Relaxed point defects in Cu2InGaTe2Se2 (C2)

Each is one defect in a periodic cell, named by the atoms that it adds and removes. Nearby atoms may have rearranged, and its site needn't be the most stable one. Unless it was free, the lattice is the bulk crystal's, which may come from another functional.

One In vacancy (Cu12Ga6In5Se12Te12, charge +1), relaxed in HSE06:
47
Lattice="4.1806 -5.8718 8.353 4.1806 5.8718 8.353 -8.3229 0 8.346" pbc="T T T"
In -0.008 0.044 4.144
Ga 1.514 -3.123 6.298
Cu 2.063 3.215 6.291
Se -0.089 -1.378 6.379
In -4.184 0.097 8.322
Te 2.017 1.619 8.268
Cu 0.068 -0.06 8.421
Te -1.863 1.624 8.448
Te 2.198 -4.185 8.497
Se 4.143 4.49 10.312
Ga -2.057 -2.75 10.428
Se -4.184 -1.519 10.401
Se 0.021 -1.469 10.39
Se 4.261 -1.256 10.529
Ga 2.167 3.077 10.473
Cu -2.07 3.186 10.483
Cu 2.273 -2.581 10.562
Se 0.08 4.386 10.563
Cu -4.131 0.212 11.952
Te 6.139 1.627 12.446
Te -1.938 -4.242 12.547
Te 1.954 -4.23 12.516
In 0.068 0.009 12.528
Te -2.152 1.624 12.526
Cu 0.021 5.826 12.515
Cu 4.197 -0.102 12.571
Te -6.089 1.602 12.621
Te 2.292 1.622 12.599
Se -0.017 4.472 14.532
Se 4.21 -1.385 14.594
Cu 2.014 3.165 14.626
Cu -1.422 -3.012 14.664
Ga 2.221 -2.777 14.654
Ga -2.047 3.13 14.656
Se -4.125 4.43 14.739
Se 0.231 -1.357 14.762
Se -4.175 0.428 15.785
Te -2.244 -4.16 16.738
Cu 8.324 0.018 16.653
Te -2.093 1.52 16.726
Te 1.885 1.622 16.678
Cu -0.057 -0.053 16.803
In 4.143 0.004 16.794
Cu -2.172 3.152 18.723
Se -0.012 -1.465 18.768
Ga -2.194 -2.664 18.92
In 0.043 -0.019 20.923

Ga in place of one Cu atom (Cu11Ga7In6Se12Te12, charge +2), loosely relaxed in r2SCAN+rVV10:
48
Lattice="4.1806 -5.8718 8.353 4.1806 5.8718 8.353 -8.3229 0 8.346" pbc="T T T"
In 0.021 0.087 4.236
Ga 2.143 -2.712 6.195
Cu 2.079 3.199 6.269
Se 0.054 -1.425 6.384
Cu 0.004 -0.043 8.347
Te 1.933 1.634 8.267
Te 2.17 -4.199 8.416
In -4.069 -0.073 8.357
Te -1.907 1.639 8.414
Se 0.047 -1.419 10.316
Se 4.217 4.442 10.332
Ga -2.019 -2.763 10.435
Ga 2.04 3.073 10.414
Cu -2.063 3.173 10.444
Cu 2.121 -2.669 10.483
Se -4.097 -1.429 10.586
Se 4.189 -1.405 10.559
Se 0.016 4.443 10.569
Te 1.929 -4.245 12.468
Cu -4.124 -0.039 12.538
In 0.034 0.021 12.529
Cu 4.168 -0.038 12.525
Te -2.212 1.645 12.472
Te 6.086 1.647 12.456
Cu 0.022 5.811 12.529
Te -1.874 -4.25 12.578
Te -6.033 1.644 12.598
Te 2.279 1.654 12.578
Se -4.108 -1.418 14.502
Se 4.186 -1.435 14.475
Se 0.068 4.432 14.486
Ga 2.102 -2.766 14.612
Cu -2.038 -2.667 14.559
Ga -1.959 3.065 14.634
Cu 2.151 3.182 14.609
Se 0.041 -1.42 14.738
Se -4.112 4.441 14.709
Te -2.111 -4.202 16.63
Te 1.957 1.649 16.635
Ga -4.135 -5.85 16.69
Cu 0.044 -0.054 16.715
In 4.116 -0.065 16.695
In -4.138 0.036 16.698
Te -1.874 1.62 16.782
Se 0.034 -1.45 18.67
Cu -1.991 3.192 18.781
Ga -2.074 -2.716 18.854
In 0.033 0.083 20.801

Ga in place of one Cu atom (Cu11Ga7In6Se12Te12), loosely relaxed in r2SCAN+rVV10:
48
Lattice="4.1806 -5.8718 8.353 4.1806 5.8718 8.353 -8.3229 0 8.346" pbc="T T T"
In -0.023 0.069 4.331
Cu 2.033 3.198 6.248
Ga 2.082 -2.766 6.31
Se 0.001 -1.441 6.463
Te 2.443 -4.347 8.344
In -4.189 0.072 8.315
Te 1.921 1.692 8.316
Cu 0.031 -0.02 8.387
In 4.145 0.045 8.36
Te -1.906 1.638 8.375
Cu 2.123 -2.761 10.322
Se 0.051 -1.453 10.308
Ga -2.045 -2.747 10.438
Cu -2.105 3.195 10.386
Se -4.109 -1.41 10.529
Ga 1.927 3.103 10.511
Se -0.071 4.506 10.546
Se 4.135 -1.37 10.574
Se 4.014 4.391 10.573
Te 1.931 -4.192 12.447
Te -2.211 1.604 12.384
Te 6.087 1.707 12.448
Cu -4.175 -0.019 12.477
In 0.021 -0.03 12.51
Cu 4.174 0.024 12.531
Te -1.911 -4.186 12.614
Te 2.204 1.636 12.63
Te -6.09 1.659 12.567
Se -4.215 -1.35 14.476
Se 4.169 -1.375 14.492
Ga -2.035 3.064 14.519
Se 0.018 4.467 14.457
Ga 2.105 -2.73 14.601
Cu -2.114 -2.54 14.561
Se -4.145 4.401 14.622
Se 0.036 -1.405 14.737
Cu 2.067 3.195 14.651
Te -2.191 -4.013 16.629
Cu 0.069 -0.056 16.716
In 4.279 0.093 16.694
Te -1.88 1.585 16.702
Te 1.975 1.636 16.663
Ga -2.818 4.924 16.867
Se 0.013 -1.401 18.699
Cu -2.061 3.194 18.696
Ga -2.099 -2.657 18.826
Cu 4.183 0.003 20.869
In 0.008 0.098 20.852

Ga in place of one Cu atom (Cu31Ga17In16Se32Te32, charge +1, atomic moments summing to 0.7 μB), relaxed in r2SCAN+rVV10:
128
Lattice="-8.3229 -11.7436 8.346 8.3229 -11.7436 -8.346 8.3484 -11.7436 8.3554" pbc="T T T"
Se 8.317 -13.173 -6.393
Te 10.256 -15.965 -4.236
Te 6.106 -10.14 -4.191
Te 6.397 -15.961 -4.102
Se 8.314 -19.02 -2.204
Se 4.151 -13.127 -2.224
Ga 6.248 -20.373 -2.087
Cu 2.106 -20.293 -2.091
Cu 10.4 -20.286 -2.094
Cu 6.248 -14.385 -2.108
Se 4.186 -19.018 -1.97
Se 12.5 -19.026 -1.965
Se 8.354 -13.143 -1.977
Se 4.153 -7.29 -1.963
Te 1.968 -21.834 -0.067
Te 10.229 -21.823 -0.073
Te 6.107 -15.921 -0.083
Te 1.918 -10.09 -0.065
Cu 0.04 -23.503 0.018
In 12.423 -23.497 0.032
Te 14.723 -21.875 0.03
Cu 4.194 -17.614 -0.02
In 8.318 -17.583 -0.008
Cu 12.479 -17.637 -0.007
Cu 8.342 -11.764 -0.004
In 4.152 -11.718 -0.002
In 0 -5.854 0.003
Cu 4.16 -5.901 0.005
Te 6.4 -21.845 0.062
Te 10.56 -15.952 0.071
Te 2.266 -15.941 0.06
Te 6.404 -10.096 0.058
Te 2.236 -4.221 0.066
Se 8.322 -24.902 1.966
Se 4.267 -18.987 1.957
Se 12.285 -18.984 1.987
Se -0.007 -13.155 1.965
Se 8.329 -13.141 1.968
Se 4.159 -7.289 1.971
Ga 6.255 -26.252 2.088
Ga 14.591 -26.269 2.091
Cu 2.099 -26.168 2.088
Cu 10.405 -26.175 2.086
Ga 2.274 -20.382 2.071
Ga 10.243 -20.379 2.102
Cu 6.256 -20.328 2.087
Ga -2.078 -20.129 2.092
Ga -2.076 -14.493 2.082
Ga 6.258 -14.483 2.086
Cu 2.092 -14.406 2.085
Ga 2.08 -8.623 2.087
Se 4.188 -24.902 2.21
Se 12.511 -24.923 2.216
Se 0.233 -18.986 2.191
Se 8.248 -18.989 2.218
Se 4.185 -13.142 2.205
Se 0.011 -7.281 2.207
Te 10.271 -27.713 4.111
In 0.087 -23.502 4.144
Cu 12.455 -23.509 4.144
Te 6.11 -21.845 4.113
Te 1.954 -15.952 4.104
Te 10.245 -15.943 4.116
Te -2.231 -10.09 4.105
Te 6.103 -10.097 4.126
In 4.171 -29.331 4.164
In 12.51 -29.341 4.173
Te 6.414 -27.715 4.243
Cu 4.186 -23.525 4.184
In 8.326 -23.499 4.189
Te 2.278 -21.823 4.249
Te 10.539 -21.831 4.242
In -4.191 -17.552 4.219
Cu 0.034 -17.638 4.183
In 4.196 -17.583 4.185
Cu 8.313 -17.614 4.194
Te -1.909 -15.986 4.223
Cu -4.157 -11.77 4.167
Cu 4.161 -11.765 4.176
In 0.001 -11.727 4.174
Te 2.237 -10.089 4.237
Cu 0 -5.896 4.172
Te 6.406 -15.919 4.257
Se 8.358 -30.775 6.139
Se 0.01 -19.026 6.142
Se 8.325 -19.015 6.145
Se -4.162 -13.171 6.123
Ga 6.261 -32.06 6.231
Se 4.181 -24.909 6.15
Cu -2.075 -14.442 6.248
Se 4.158 -13.139 6.153
Ga 2.106 -26.239 6.258
Cu 6.263 -26.183 6.273
Ga 10.434 -26.231 6.251
Ga 6.266 -20.374 6.263
Ga -2.073 -20.318 6.297
Cu 2.108 -20.287 6.272
Cu 10.402 -20.293 6.269
Ga -6.245 -14.487 6.269
Ga 2.086 -14.495 6.263
Cu 6.259 -14.388 6.283
Se 8.352 -24.915 6.397
Se 4.197 -19.024 6.378
Se 0.009 -13.168 6.372
Se 8.358 -13.13 6.395
In 8.381 -29.296 8.304
Te 6.102 -27.73 8.297
In 4.187 -23.471 8.35
Te 1.951 -21.836 8.285
Cu 4.181 -17.642 8.347
Te -2.229 -15.974 8.28
Te 6.111 -15.964 8.277
In -4.139 -11.757 8.332
Cu -0.004 -11.783 8.338
Cu 8.339 -23.514 8.353
Te 6.419 -21.831 8.419
In 0.014 -17.59 8.358
Te 2.252 -15.966 8.41
Se 4.178 -19.023 10.315
Cu 2.099 -26.151 10.436
Ga 2.11 -20.367 10.434
Cu -2.07 -20.299 10.438
Cu 6.268 -20.29 10.44
Se 4.201 -24.902 10.557
Se 0.029 -19.037 10.55
In 0.034 -23.461 12.521
Cu 0.018 -17.646 12.514
Te 2.268 -21.831 12.587

Ga in place of one Cu atom (Cu11Ga7In6Se12Te12, charge +2), relaxed in HSE06:
48
Lattice="4.1806 -5.8718 8.353 4.1806 5.8718 8.353 -8.3229 0 8.346" pbc="T T T"
In 0.083 -0.003 4.121
Ga 2.078 -2.688 6.184
Se 0.029 -1.385 6.335
Cu 2.103 3.225 6.277
Te 2.229 -4.271 8.315
In -4.176 0.023 8.33
Cu 0.02 -0.04 8.339
Te 1.912 1.672 8.299
Te -1.925 1.62 8.39
Se 4.174 4.422 10.335
Ga -2.11 -2.813 10.435
Ga 2.102 -2.755 10.437
Se 0.026 -1.397 10.372
Ga 2.101 3.112 10.435
Cu -2.089 3.187 10.427
Se -4.102 -1.404 10.52
Se 4.179 -1.403 10.504
Se 0.039 4.436 10.531
Cu -4.163 -0.044 12.517
Cu 4.157 -0.048 12.531
Te -2.237 1.642 12.468
Te 6.118 1.614 12.485
Cu -0.028 5.815 12.497
Te 1.971 -4.264 12.558
Te -1.911 -4.223 12.583
In 0.034 0.117 12.608
Te -6.07 1.66 12.599
Te 2.283 1.669 12.578
Se -4.166 -1.424 14.506
Se 4.181 -1.399 14.538
Se -0.007 4.459 14.505
Cu -2.06 -2.665 14.609
Ga -2.061 3.112 14.612
Cu 2.1 3.23 14.597
Ga 2.12 -2.683 14.683
Se 0.051 -1.406 14.714
Se -4.107 4.469 14.706
Te -2.217 -4.225 16.63
In -4.178 0.107 16.61
Te 1.944 1.668 16.622
Cu 0.024 -0.042 16.707
In 4.096 0 16.741
Cu -4.116 5.815 16.716
Te -1.899 1.632 16.753
Se -0.018 -1.423 18.699
Ga -2.014 -2.828 18.779
Cu -2.031 3.182 18.797
In 0.032 0.026 20.879

Ga in place of one Cu atom (Cu11Ga7In6Se12Te12, charge +1, atomic moments summing to 0.7 μB), loosely relaxed in HSE06:
48
Lattice="4.1806 -5.8718 8.353 4.1806 5.8718 8.353 -8.3229 0 8.346" pbc="T T T"
In 0.063 0.025 4.136
Ga 2.101 -2.727 6.228
Se 0.049 -1.411 6.326
Cu 2.098 3.209 6.292
In -4.172 0.026 8.315
Cu 0.002 -0.049 8.321
Te 1.937 1.623 8.307
Te 2.235 -4.251 8.369
Te -1.927 1.625 8.385
Se 4.147 4.441 10.339
Ga -2.239 -2.776 10.441
Se -0.221 -1.369 10.354
Ga 2.103 3.099 10.431
Cu -2.022 3.16 10.439
Ga 2.108 -2.518 10.459
Se -4.228 -1.389 10.516
Se 4.444 -1.362 10.507
Se 0.06 4.44 10.517
Te 1.95 -4.266 12.516
Cu 4.191 -0.051 12.538
Cu -4.168 -0.044 12.526
Te -2.238 1.645 12.488
Te 6.128 1.629 12.487
Cu -0.029 5.823 12.481
Te -1.923 -4.214 12.567
In -0.001 0.076 12.56
Te 2.267 1.623 12.558
Te -6.063 1.67 12.586
Se -4.159 -1.426 14.516
Se 4.165 -1.418 14.538
Se 0 4.459 14.49
Cu -2.057 -2.674 14.608
Ga 2.106 -2.727 14.644
Ga -2.055 3.127 14.607
Cu 2.107 3.209 14.576
Se 0.052 -1.416 14.697
Se -4.11 4.465 14.714
Te -2.2 -4.217 16.643
In -4.121 0.076 16.643
Te 1.939 1.674 16.627
Cu 0.037 -0.041 16.685
In 4.129 0.027 16.723
Te -1.88 1.65 16.734
Cu -4.121 5.837 16.715
Se 0.119 -1.397 18.693
Ga -1.873 -2.782 18.766
Cu -2.105 3.172 18.781
In 0.045 0.027 20.888

Ga in place of one Cu atom (Cu11Ga7In6Se12Te12), loosely relaxed in HSE06:
48
Lattice="4.1806 -5.8718 8.353 4.1806 5.8718 8.353 -8.3229 0 8.346" pbc="T T T"
In -0.002 0.054 4.124
Ga 2.109 -2.75 6.278
Se 0.027 -1.441 6.285
Cu 2.099 3.152 6.319
Cu -0.02 -0.102 8.296
In -4.153 -0.01 8.324
Te 1.965 1.528 8.325
Te -1.921 1.615 8.362
Te 2.233 -4.123 8.491
Se -0.518 -1.384 10.31
Se 4.09 4.445 10.326
Ga -2.425 -2.818 10.442
Cu -1.932 3.123 10.436
Ga 2.093 3.054 10.429
Ga 2.123 -1.925 10.524
Se -4.377 -1.403 10.535
Se 4.749 -1.315 10.542
Se 0.095 4.45 10.529
Te 1.961 -4.164 12.42
Te -1.968 -4.26 12.547
Cu -4.159 -0.067 12.547
In -0.065 -0.009 12.487
Te 2.228 1.538 12.54
Te 6.124 1.627 12.525
Te -2.247 1.652 12.502
Cu 4.208 -0.084 12.582
Te -6.061 1.634 12.59
Se -4.141 -1.447 14.535
Cu 2.089 3.155 14.546
Se 0.011 4.46 14.477
Ga 2.1 -2.753 14.611
Cu -2.058 -2.729 14.604
Se 4.182 -1.435 14.587
Ga -2.051 3.137 14.613
Se 0.033 -1.446 14.671
Se -4.127 4.448 14.734
Te 1.918 1.632 16.618
Te -2.171 -4.257 16.656
Cu 0.026 -0.081 16.664
In -4.048 0.016 16.691
Cu 8.313 0.012 16.716
In 4.198 0.08 16.743
Te -1.866 1.661 16.73
Se 0.239 -1.421 18.681
Ga -1.728 -2.824 18.763
Cu -2.221 3.133 18.796
Cu 4.213 -0.001 20.835
In 0.015 -0.02 20.888

One interstitial Se atom (Cu12Ga6In6Se13Te12, charge -2), loosely relaxed in r2SCAN+rVV10:
49
Lattice="4.1806 -5.8718 8.353 4.1806 5.8718 8.353 -8.3229 0 8.346" pbc="T T T"
In -0.064 -0.094 4.213
Cu 2.053 3.119 6.154
Ga 2.043 -2.754 6.25
Se -0.012 -1.435 6.462
In -4.272 0.033 8.34
Te 1.933 1.707 8.321
Te 2.32 -4.273 8.365
Cu 0.036 0.013 8.378
In 4.138 0.005 8.411
Te -1.944 1.605 8.419
Se 0.22 -1.428 10.305
Cu 2.202 -2.774 10.429
Se 3.501 4.605 10.401
Ga -1.778 -2.811 10.476
Cu -2.237 3.032 10.507
Se -3.69 -1.432 10.644
Se 4.158 -1.393 10.64
Ga 1.752 3.092 10.589
Se -0.285 4.432 10.579
Te 6.028 1.813 12.345
Te 1.951 -4.248 12.486
Cu -4.063 0.018 12.506
In -0.057 0.018 12.497
Te -6.121 1.535 12.474
Cu 0.019 5.82 12.502
Te -1.897 -4.256 12.627
Cu 4.198 0.027 12.557
Te 2.192 1.583 12.636
Te -2.206 1.73 12.665
Cu -2.126 -2.414 14.374
Se 0.148 4.467 14.447
Se 4.203 -1.428 14.485
Se -4.289 -1.334 14.477
Se -4.286 4.505 14.482
Ga 2.147 -2.792 14.601
Se 0.126 -1.453 14.64
Cu 2.129 3.147 14.644
Ga -2.029 3.332 14.975
Cu -3.937 -5.682 16.33
Te -2.159 -3.794 16.461
Cu 0.267 -0.24 16.663
In 4.246 -0.043 16.732
Te -1.759 1.235 16.672
Te 2.028 1.606 16.68
Se -2.265 4.565 17.156
Cu -1.377 2.92 18.608
Se -0.007 -1.472 18.681
Ga -2.125 -2.716 18.766
In -0.066 0.133 20.731

One interstitial Se atom (Cu12Ga6In6Se13Te12), loosely relaxed in r2SCAN+rVV10:
49
Lattice="4.1806 -5.8718 8.353 4.1806 5.8718 8.353 -8.3229 0 8.346" pbc="T T T"
In 0.13 0.002 4.363
Cu 2.036 3.209 6.194
Ga 2.08 -2.664 6.254
Se 0.002 -1.41 6.555
Te 1.888 1.66 8.211
In -4.16 0.005 8.326
Te 2.188 -4.124 8.365
In 4.153 0.093 8.398
Te -1.927 1.629 8.398
Cu 0.013 -0.014 8.479
Se 3.2 5.04 9.95
Ga 1.717 3.163 10.328
Ga -1.899 -2.746 10.412
Se 0.147 -1.423 10.388
Cu -2.287 3.13 10.419
Cu 2.173 -2.719 10.499
Se -0.317 4.49 10.537
Se 4.181 -1.384 10.571
Se -3.878 -1.337 10.58
Se 4.846 3.785 11.21
Te 2.019 -4.296 12.489
Cu 4.209 0.02 12.519
Te -2.182 1.631 12.471
Te -6.024 1.668 12.536
Te 2.295 1.734 12.477
Cu 0.021 5.843 12.5
Te -1.865 -4.201 12.578
Cu -4.116 -0.015 12.584
In 0.097 0.062 12.557
Te 6.265 1.542 12.581
Se -4.141 -1.376 14.542
Se 4.164 -1.383 14.476
Se 0.055 4.454 14.472
Ga 2.117 -2.774 14.593
Cu -2.068 -2.66 14.609
Ga -2 3.116 14.594
Cu 2.137 3.186 14.566
Se -4.113 4.378 14.593
Se 0.049 -1.44 14.704
Te -2.242 -4.264 16.594
Cu 0.049 -0.038 16.627
Te 1.937 1.68 16.615
In 4.153 0.049 16.685
Te -1.866 1.619 16.72
Se -0.086 -1.448 18.558
Ga -2.14 -2.779 18.743
Cu -1.418 2.966 18.786
In 0.183 -0.077 20.762
Cu -0.055 0.082 24.653

One interstitial Se atom (Cu12Ga6In6Se13Te12, charge -1, atomic moments summing to 0.7 μB), loosely relaxed in r2SCAN+rVV10:
49
Lattice="4.1806 -5.8718 8.353 4.1806 5.8718 8.353 -8.3229 0 8.346" pbc="T T T"
In 0.087 0.02 4.197
Ga 2.094 -2.527 6.156
Cu 2.052 3.174 6.237
Se -0.02 -1.333 6.439
Te 2.24 -3.91 8.254
In -4.149 0.003 8.342
Te 1.894 1.61 8.256
Cu -0.01 -0.04 8.433
In 4.191 0.093 8.397
Te -1.927 1.633 8.373
Se 2.787 5.062 9.746
Ga -1.883 -2.814 10.407
Se 0.116 -1.41 10.378
Cu -2.39 3.05 10.427
Ga 1.623 3.086 10.414
Cu 2.175 -2.658 10.471
Se -3.849 -1.368 10.563
Se 4.203 -1.35 10.601
Se -0.445 4.367 10.704
Se 4.753 3.874 11.049
Te 1.984 -4.281 12.432
Cu -4.131 -0.017 12.524
Te -2.195 1.604 12.5
Te 6.265 1.623 12.518
Te -6.033 1.673 12.542
Te 2.286 1.681 12.533
Te -1.882 -4.229 12.608
In 0.076 0.029 12.577
Cu 4.256 0.041 12.56
Cu 0.012 5.808 12.569
Se 4.21 -1.369 14.513
Se -4.076 -1.323 14.502
Se 0.089 4.411 14.527
Ga 2.172 -2.766 14.557
Cu -2.047 -2.673 14.63
Ga -1.994 3.109 14.61
Cu 2.177 3.141 14.624
Se 0.075 -1.465 14.726
Se -4.106 4.369 14.654
Te -2.236 -4.28 16.624
Cu 0.158 -0.015 16.628
Te 2.142 1.567 16.637
Te -1.795 1.603 16.722
In 4.459 -0.086 16.883
Se -0.1 -1.42 18.58
Ga -2.134 -2.76 18.753
Cu -1.472 3.028 18.772
In 0.121 -0.069 20.825
Cu -0.101 0.166 24.645

One interstitial Se atom (Cu12Ga6In6Se13Te12), relaxed in HSE06:
49
Lattice="4.1806 -5.8718 8.353 4.1806 5.8718 8.353 -8.3229 0 8.346" pbc="T T T"
In 0.169 0.037 4.41
Cu 2.043 3.236 6.206
Ga 2.084 -2.698 6.269
Se 0.03 -1.431 6.533
Te 1.892 1.642 8.206
In -4.154 0.025 8.32
Te 2.179 -4.163 8.37
In 4.148 0.091 8.389
Te -1.931 1.622 8.381
Cu 0.017 -0.036 8.472
Se 3.191 5.011 9.982
Ga 1.71 3.142 10.302
Ga -1.907 -2.746 10.415
Se 0.126 -1.427 10.416
Cu -2.291 3.122 10.416
Cu 2.168 -2.727 10.503
Se 4.197 -1.386 10.538
Se -3.87 -1.328 10.545
Se -0.298 4.483 10.492
Se 4.817 3.847 11.244
Te 2.281 1.75 12.449
Te 2.049 -4.324 12.494
Cu 4.194 0.021 12.51
Te -2.167 1.615 12.482
Te -6.005 1.702 12.541
Cu 0.026 5.829 12.49
Te -1.865 -4.202 12.563
Cu -4.121 -0.027 12.583
In 0.105 0.076 12.553
Te 6.257 1.558 12.574
Se 4.135 -1.378 14.498
Se 0.019 4.458 14.501
Ga 2.123 -2.792 14.585
Cu -2.063 -2.658 14.61
Se -4.168 -1.391 14.568
Ga -2.004 3.104 14.587
Cu 2.12 3.192 14.567
Se -4.078 4.385 14.562
Se 0.083 -1.439 14.671
Te -2.226 -4.261 16.615
Cu 0.044 -0.048 16.627
Te 1.943 1.686 16.631
In 4.138 0.061 16.679
Te -1.882 1.614 16.704
Se -0.094 -1.43 18.601
Ga -2.128 -2.772 18.743
Cu -1.44 2.981 18.781
In 0.165 -0.029 20.778
Cu -0.042 0.065 24.665

One interstitial Se atom (Cu12Ga6In6Se13Te12, charge -1, atomic moments summing to 0.7 μB), relaxed in HSE06:
49
Lattice="4.1806 -5.8718 8.353 4.1806 5.8718 8.353 -8.3229 0 8.346" pbc="T T T"
In 0.111 0.037 4.202
Ga 2.092 -2.549 6.157
Cu 2.053 3.193 6.256
Se 0.007 -1.342 6.405
Te 2.24 -3.94 8.254
In -4.147 0.018 8.332
Te 1.897 1.596 8.264
Cu 0 -0.067 8.424
In 4.187 0.096 8.395
Te -1.929 1.619 8.357
Se 2.744 5.067 9.769
Ga -1.891 -2.812 10.413
Se 0.097 -1.416 10.405
Cu -2.408 3.036 10.424
Ga 1.627 3.074 10.399
Cu 2.172 -2.661 10.468
Se -3.835 -1.353 10.532
Se 4.22 -1.349 10.572
Se -0.436 4.344 10.665
Se 4.73 3.909 11.05
Te 2.009 -4.292 12.436
Cu -4.141 -0.017 12.526
Te -2.175 1.591 12.516
Te 6.247 1.645 12.504
Te 2.272 1.689 12.513
Cu 0.023 5.794 12.548
Te -1.881 -4.231 12.594
In 0.086 0.039 12.574
Cu 4.24 0.034 12.567
Te -6.03 1.7 12.551
Se -4.105 -1.326 14.527
Se 0.061 4.413 14.548
Ga 2.175 -2.783 14.559
Cu -2.051 -2.67 14.631
Se 4.179 -1.367 14.556
Ga -1.99 3.097 14.608
Cu 2.167 3.143 14.63
Se -4.068 4.371 14.619
Se 0.105 -1.466 14.696
Te -2.216 -4.267 16.649
Cu 0.165 -0.025 16.627
Te -1.809 1.593 16.707
Te 2.16 1.571 16.659
In 4.453 -0.08 16.896
Se -0.112 -1.403 18.62
Ga -2.124 -2.754 18.767
Cu -1.479 3.051 18.75
In 0.106 -0.027 20.838
Cu -0.081 0.14 24.664

One interstitial Se atom (Cu12Ga6In6Se13Te12, charge -2), relaxed in HSE06:
49
Lattice="4.1806 -5.8718 8.353 4.1806 5.8718 8.353 -8.3229 0 8.346" pbc="T T T"
In -0.064 -0.079 4.214
Cu 2.054 3.11 6.159
Ga 2.043 -2.764 6.262
Se 0.009 -1.435 6.432
In -4.273 0.024 8.314
Te 1.945 1.698 8.342
Te 2.303 -4.282 8.366
Cu 0.029 0.008 8.377
In 4.142 0.022 8.419
Te -1.971 1.599 8.407
Se 0.196 -1.421 10.34
Cu 2.191 -2.773 10.443
Se 3.538 4.6 10.411
Ga -1.791 -2.798 10.479
Cu -2.251 3.029 10.513
Se -0.255 4.416 10.532
Se -3.69 -1.413 10.612
Se 4.174 -1.395 10.608
Ga 1.783 3.095 10.582
Te 6.056 1.781 12.386
Te 1.963 -4.255 12.506
Cu -4.076 0.013 12.509
In -0.057 0.05 12.496
Te -6.138 1.539 12.456
Cu 0.014 5.809 12.482
Te -1.899 -4.247 12.617
Cu 4.198 0.008 12.559
Te 2.193 1.584 12.617
Te -2.201 1.729 12.689
Cu -2.144 -2.394 14.378
Se 0.128 4.459 14.448
Se 4.179 -1.443 14.516
Se -4.329 -1.324 14.516
Se -4.251 4.476 14.454
Ga 2.134 -2.8 14.608
Se 0.14 -1.44 14.61
Cu 2.127 3.145 14.644
Ga -2.018 3.335 14.987
Cu -3.944 -5.667 16.296
Te -2.124 -3.798 16.464
Cu 0.268 -0.246 16.662
In 4.243 -0.037 16.726
Te -1.77 1.248 16.658
Te 2.042 1.608 16.699
Se -2.261 4.573 17.141
Cu -1.403 2.922 18.635
Se -0.03 -1.454 18.711
Ga -2.121 -2.719 18.754
In -0.04 0.137 20.751

Se in place of one In atom (Cu12Ga6In5Se13Te12, charge +1), loosely relaxed in r2SCAN+rVV10:
48
Lattice="4.1806 -5.8718 8.353 4.1806 5.8718 8.353 -8.3229 0 8.346" pbc="T T T"
In 0.012 0.033 4.182
Ga 2.128 -2.716 6.262
Cu 2.172 3.158 6.289
Se 0.028 -1.423 6.37
In -4.141 0.074 8.307
Te 2.01 1.595 8.272
Te 2.265 -4.185 8.423
Cu 0.08 -0.043 8.353
Te -1.835 1.641 8.426
Se 0.015 -1.429 10.329
Se 4.188 4.479 10.312
Ga -2.062 -2.758 10.416
Cu -2.075 3.208 10.429
Cu 2.132 -2.666 10.487
Se -4.158 -1.446 10.457
Ga 2.142 3.111 10.458
Se 0.047 4.429 10.568
Se 4.16 -1.401 10.741
Cu -4.166 -0.023 12.367
Te -2.222 1.646 12.448
Te 1.941 -4.227 12.487
In 0.02 0.019 12.535
Te 6.115 1.663 12.486
Cu 0.017 5.831 12.511
Te -1.899 -4.222 12.571
Te -6.07 1.649 12.564
Te 2.286 1.62 12.598
Cu 4.232 -0.046 12.673
Se -4.139 -1.382 14.304
Se 0.032 4.446 14.493
Ga 2.129 -2.753 14.634
Cu -2.117 -2.633 14.564
Se 4.245 -1.474 14.586
Ga -2.073 3.152 14.571
Cu 2.116 3.193 14.603
Se 0.046 -1.424 14.742
Se -4.118 4.5 14.737
Te -2.21 -4.167 16.63
Te 1.932 1.635 16.624
Cu -4.133 -5.854 16.703
Se -4.048 0.021 16.684
Cu -0.014 -0.013 16.698
In 4.209 0.036 16.74
Te -1.902 1.666 16.766
Se 0.022 -1.413 18.67
Ga -2.096 -2.705 18.805
Cu -2.079 3.193 18.788
In 0.036 0.04 20.856

Se in place of one In atom (Cu12Ga6In5Se13Te12, charge -1), loosely relaxed in r2SCAN+rVV10:
48
Lattice="4.1806 -5.8718 8.353 4.1806 5.8718 8.353 -8.3229 0 8.346" pbc="T T T"
In 0.002 -0.007 4.163
Ga 2.227 -2.727 6.139
Cu 2.168 3.164 6.168
Se 0.049 -1.486 6.324
Te 2.033 1.629 8.213
Te 2.25 -4.246 8.321
Cu 0.1 -0.06 8.275
In -4.163 0.023 8.309
Te -1.86 1.592 8.367
Se 4.253 0.506 9.113
Se 0.034 -1.455 10.269
Se 4.179 4.435 10.298
Ga -2.052 -2.776 10.38
Cu 2.066 -2.807 10.408
Ga 2.075 3.102 10.379
Cu -2.108 3.171 10.365
Se -4.073 -1.388 10.519
Se -0.006 4.436 10.577
Se 4.103 -1.608 10.823
Te -2.238 1.623 12.398
Te 6.061 1.606 12.402
Te 1.916 -4.279 12.476
Te -1.934 -4.227 12.546
Cu -4.128 -0.116 12.528
In -0.004 -0.005 12.485
Te -6.042 1.564 12.532
Te 2.272 1.587 12.532
Cu -0.03 5.836 12.514
Cu 4.19 -0.118 12.678
Cu -2.185 -2.625 14.544
Se -4.197 -1.338 14.526
Ga -2.055 3.138 14.498
Se 0.045 4.445 14.461
Ga 2.088 -2.766 14.603
Se 4.217 -1.509 14.599
Cu 2.119 3.153 14.551
Se -0.003 -1.44 14.702
Se -4.113 4.486 14.661
Te -2.216 -4.218 16.581
Te 1.927 1.606 16.595
Cu -0.069 -0.014 16.657
In 4.196 0.009 16.738
Te -1.85 1.809 16.701
Cu -4.139 5.834 16.68
Se -0.028 -1.452 18.609
Ga -2.142 -2.788 18.784
Cu -1.984 3.264 18.792
In 0.01 0.031 20.784
